Relaxed structures from a DFT study of the asymmetric 81° grain boundary (-5 -3 -2)/(1 -3 6) in MnP-type RhSi

They can include metastable forms and reference structures, such as a clean host or a free molecule. Learned potentials proposed many of the starting structures, and made any amorphous part.

A form of the boundary (160 Rh and 160 Si atoms), relaxed in r2SCAN:
320
Lattice="8.9398 0 -0.0062 -2.2969 16.6583 0.0165 3.3976 -6.0752 29.8042" pbc="T T T"
Si 2.146 7.682 0.024
Rh 2.278 10.077 0.095
Rh 6.745 10.082 0.111
Si 3.397 4.25 0.2
Si 2.167 1.907 0.619
Rh 0.989 12.761 0.577
Rh 5.488 12.804 0.592
Si -1.21 13.878 0.73
Si 1.102 15.17 0.671
Rh -1.119 16.272 0.82
Si 0.04 10.457 0.876
Rh 3.334 16.294 0.87
Si 7.719 8.134 1.331
Rh -0.091 2.307 1.414
Rh 4.396 2.344 1.425
Si -0.023 4.721 1.424
Si 7.867 0.026 1.625
Si 6.635 3.41 1.552
Rh 2.228 5.823 1.607
Rh 6.721 5.829 1.625
Si 4.305 14.352 1.995
Rh 1.019 8.526 2.131
Si 5.559 10.934 2.114
Rh 5.491 8.527 2.153
Si 3.273 9.608 2.236
Rh -1.12 12.034 2.311
Rh 3.368 12.052 2.273
Si 4.463 6.216 2.399
Si 3.181 3.862 2.811
Rh 2.065 14.708 2.83
Rh 6.537 14.74 2.785
Si -0.105 15.811 2.941
Si 4.478 0.456 2.99
Rh 6.696 1.55 3.105
Rh 2.294 1.567 3.112
Si 1.127 12.411 3.056
Si -0.177 10.08 3.476
Rh 0.945 4.18 3.563
Rh 5.389 4.237 3.597
Si 1.113 6.617 3.653
Si 7.679 5.323 3.751
Si 8.973 1.865 3.902
Rh 7.845 7.724 3.874
Rh 3.387 7.782 3.874
Si 7.665 -0.372 4.216
Rh 2.114 10.465 4.23
Si 6.57 12.869 4.237
Rh 6.499 10.411 4.258
Si 4.338 11.472 4.389
Rh -0.079 13.927 4.519
Rh 4.394 13.995 4.482
Si 5.621 8.062 4.742
Rh 1.029 -0.068 4.963
Si 4.32 5.829 5.028
Si 5.383 2.448 5.127
Rh 5.433 0.067 5.181
Rh 7.618 3.321 5.166
Si 2.151 14.351 5.302
Si 3.158 1.13 5.361
Rh 3.267 3.598 5.674
Si 0.824 11.997 5.67
Rh 6.525 6.067 5.803
Rh 2.106 6.22 5.789
Si 2.188 8.621 5.835
Rh -0.053 9.758 5.844
Si 0.765 4.12 5.899
Si -0.034 7.424 5.984
Rh 4.438 9.68 6.009
Rh 3.112 12.219 6.331
Rh 7.429 12.24 6.31
Rh 7.925 -0.879 6.563
Si 5.281 13.329 6.58
Rh 3.208 -0.879 6.683
Si -1.188 14.685 6.681
Si 6.729 10 6.795
Si 6.971 1.625 6.856
Si 0.642 0.872 7.049
Rh 3.376 14.612 7.588
Rh 8.652 3.064 7.732
Si 2.253 4.637 7.696
Rh 0.057 5.87 7.669
Si 3.5 2.464 7.808
Si 6.879 7.18 7.757
Rh 2.179 9.808 7.786
Rh 5.139 0.686 8.092
Rh 5.726 3.405 8.083
Si 4.162 10.893 8.077
Si 1.742 12.995 8.251
Rh -0.452 8.736 8.381
Rh 0.072 11.445 8.38
Si 6.911 12.594 8.547
Si 7.087 -0.43 8.678
Si 3.4 8.001 8.673
Rh 5.617 8.982 8.773
Rh 2.323 0.569 8.863
Rh 5.126 6.203 8.855
Rh -0.317 14.309 8.954
Si 4.047 -1.178 9.142
Si 7.276 4.954 9.087
Si 9.189 1.533 9.405
Rh 2.321 6.008 9.59
Rh 1.952 3.236 9.651
Si 3.681 13.407 9.705
Si 4.171 4.23 9.789
Si 0.118 6.935 9.845
Si 7.413 10.322 9.832
Rh 5.822 14.32 9.823
Rh 5.327 11.55 9.957
Si 5.852 2.147 10.112
Rh 2.348 11.483 10.279
Si 9.838 -0.738 10.443
Rh 1.887 8.666 10.399
Rh 8.003 3.117 10.606
Si 0.153 12.402 10.567
Rh 7.684 0.312 10.737
Si 4.053 9.634 10.681
Si 5.818 7.579 10.862
Rh 4.643 0.268 11.032
Si 0.814 4.791 11.148
Si 2.48 1.286 11.225
Rh 1.898 14.14 11.158
Rh 8.033 8.534 11.301
Rh 7.571 5.774 11.379
Si 6.351 -1.515 11.578
Rh 4.172 2.944 11.783
Rh 4.596 5.709 11.779
Si 2.448 6.757 11.926
Si 0.801 10.232 11.854
Si 5.821 13.049 11.882
Rh 8.002 14.024 11.954
Rh 7.543 11.233 12.054
Si 6.327 3.89 12.275
Si 3.12 -0.937 12.59
Si 8.059 1.868 12.631
Rh 1.301 2.85 12.647
Rh 4.207 8.358 12.63
Rh 9.883 0.054 12.733
Rh 4.64 11.133 12.71
Si 2.484 12.181 12.666
Si 6.366 9.305 12.984
Si 3.082 4.518 13.268
Si 8.019 7.255 13.312
Si 4.791 1.011 13.39
Rh 0.884 5.519 13.43
Rh 1.268 8.302 13.355
Rh 6.964 -0.054 13.5
Rh 4.241 13.815 13.517
Si 8.704 -1.827 13.712
Si 3.034 9.953 14.039
Si 8.026 12.727 14.002
Si 4.763 6.397 14.131
Rh 0.841 10.966 14.129
Rh 1.268 13.755 14.077
Rh 6.517 2.609 14.334
Rh 6.929 5.375 14.273
Si 8.684 3.635 14.426
Si 1.372 1.534 14.687
Si 5.304 -1.219 14.835
Rh 3.131 -0.217 14.845
Rh 3.533 2.571 14.753
Rh 6.909 10.8 14.97
Si 4.737 11.802 14.98
Rh 6.507 8.012 15.062
Si 8.669 9.049 15.128
Si 1.356 6.948 15.388
Rh 3.111 5.208 15.541
Rh 3.524 7.974 15.48
Rh 8.772 -3.172 15.737
Rh 9.2 -0.383 15.686
Si 5.278 4.186 15.684
Si 2.014 -2.144 15.812
Si 7.006 0.63 15.776
Si 1.337 12.41 16.103
Rh 5.799 -3.232 16.298
Rh 3.077 10.637 16.315
Rh 9.156 5.065 16.385
Si 5.25 9.572 16.425
Rh 8.773 2.282 16.459
Si 2.022 3.328 16.502
Si 6.959 6.065 16.546
Si 3.675 1.279 16.83
Si 7.557 -1.598 17.148
Rh 5.4 -0.55 17.104
Rh 0.157 10.529 17.082
Rh 5.834 2.225 17.185
Rh 8.739 7.733 17.168
Si 1.981 8.715 17.184
Si 6.921 11.52 17.225
Si 3.714 6.693 17.54
Rh 2.497 -0.65 17.761
Rh 2.038 -3.441 17.86
Si 4.219 -2.466 17.933
Si 7.593 3.827 17.889
Si 9.24 0.351 17.96
Rh 5.445 4.875 18.035
Rh 5.869 7.639 18.032
Si 3.689 12.099 18.237
Rh 2.47 4.809 18.436
Rh 2.008 2.049 18.514
Si 7.56 9.297 18.59
Rh 8.142 -3.557 18.656
Si 9.227 5.792 18.667
Rh 5.398 10.315 18.783
Si 4.223 3.004 18.952
Si 5.988 0.949 19.134
Rh 2.356 10.271 19.077
Si 9.888 -1.819 19.247
Rh 2.038 7.467 19.209
Rh 8.153 1.917 19.416
Si 0.203 11.321 19.372
Rh 7.692 -0.9 19.536
Si 4.189 8.436 19.703
Rh 4.714 -0.967 19.857
Rh 4.219 -3.736 19.992
Si 2.627 0.261 19.983
Si 9.923 3.648 19.97
Si 5.87 6.353 20.026
Si 6.36 -2.824 20.11
Rh 7.719 4.575 20.225
Rh 8.088 7.347 20.164
Si 0.851 9.05 20.409
Si 2.765 5.629 20.727
Si 5.994 11.761 20.673
Rh 10.358 -3.726 20.861
Rh 4.424 1.601 21.041
Rh 4.915 4.38 20.96
Rh 7.718 10.015 20.952
Si 6.64 2.582 21.142
Si 2.954 11.013 21.137
Si 3.13 -2.011 21.267
Rh 9.968 -0.862 21.435
Rh 10.492 1.847 21.434
Si 8.299 -2.412 21.564
Si 5.879 -0.31 21.737
Rh 4.315 7.178 21.731
Rh 4.902 9.897 21.722
Rh 7.862 0.775 22.028
Si 6.541 8.119 22.006
Si 3.161 3.403 22.058
Rh 9.984 4.713 22.145
Si 7.787 5.946 22.118
Rh 1.389 7.519 22.082
Rh 6.665 -4.028 22.227
Si 9.398 9.712 22.766
Si 3.311 0.583 23.02
Si 3.069 8.958 22.959
Si 11.229 -4.102 23.134
Rh 6.832 11.462 23.132
Si 4.76 -2.746 23.234
Rh 2.116 11.462 23.251
Rh 2.611 -1.656 23.504
Rh 6.928 -1.636 23.484
Rh 5.603 0.903 23.805
Si 10.074 3.159 23.831
Si 9.276 6.463 23.915
Rh 10.094 0.825 23.97
Si 7.853 1.962 23.98
Rh 7.934 4.363 24.026
Rh 3.516 4.516 24.012
Si 9.216 -1.413 24.144
Rh 6.774 6.986 24.141
Si 7.889 -3.768 24.513
Si 6.882 9.453 24.454
Rh 2.422 7.262 24.649
Rh 4.608 10.517 24.633
Si 4.658 8.135 24.687
Si 5.72 4.754 24.786
Rh 9.011 10.651 24.851
Si 4.419 2.521 25.073
Rh 5.647 -3.412 25.333
Rh 10.119 -3.344 25.295
Si 5.703 -0.889 25.426
Si 3.47 -2.285 25.578
Rh 7.926 0.118 25.585
Rh 3.542 0.172 25.556
Si 2.376 10.955 25.599
Rh 6.653 2.801 25.941
Rh 2.195 2.859 25.94
Si 1.068 8.718 25.913
Si 2.362 5.26 26.064
Si 8.927 3.966 26.162
Rh 4.652 6.346 26.218
Si 10.218 0.503 26.339
Rh 9.095 6.403 26.252
Rh 3.344 9.033 26.709
Rh 7.747 9.017 26.703
Si 8.913 -1.828 26.759
Si 5.563 10.127 26.825
Si 10.146 -5.228 26.873
Rh 3.503 -4.157 27.03
Rh 7.976 -4.125 26.985
Si 6.859 6.721 27.004
Si 5.577 4.367 27.416
Rh 6.673 -1.469 27.541
Rh 11.16 -1.45 27.503
Si 6.767 0.976 27.579
Si 4.481 -0.351 27.7
Rh 4.55 2.057 27.662
Rh 9.021 2.057 27.683
Si 5.735 -3.769 27.82
Rh 3.319 4.754 28.189
Rh 7.813 4.76 28.208
Si 2.174 10.557 28.19
Si 3.406 7.173 28.262
Si 10.064 5.862 28.39
Rh 5.645 8.24 28.389
Rh 10.131 8.276 28.401
Si 2.322 2.449 28.484
Rh 6.707 -5.711 28.945
Si 10 0.126 28.938
Rh 11.16 -5.689 28.994
Si 8.938 -4.586 29.144
Si 11.25 -3.295 29.084
Rh 4.552 -2.221 29.223
Rh 9.052 -2.178 29.237
Si 7.873 8.677 29.196
Si 6.644 6.333 29.615
Rh 3.295 0.501 29.704
Rh 7.763 0.506 29.719
Si 7.894 2.901 29.791
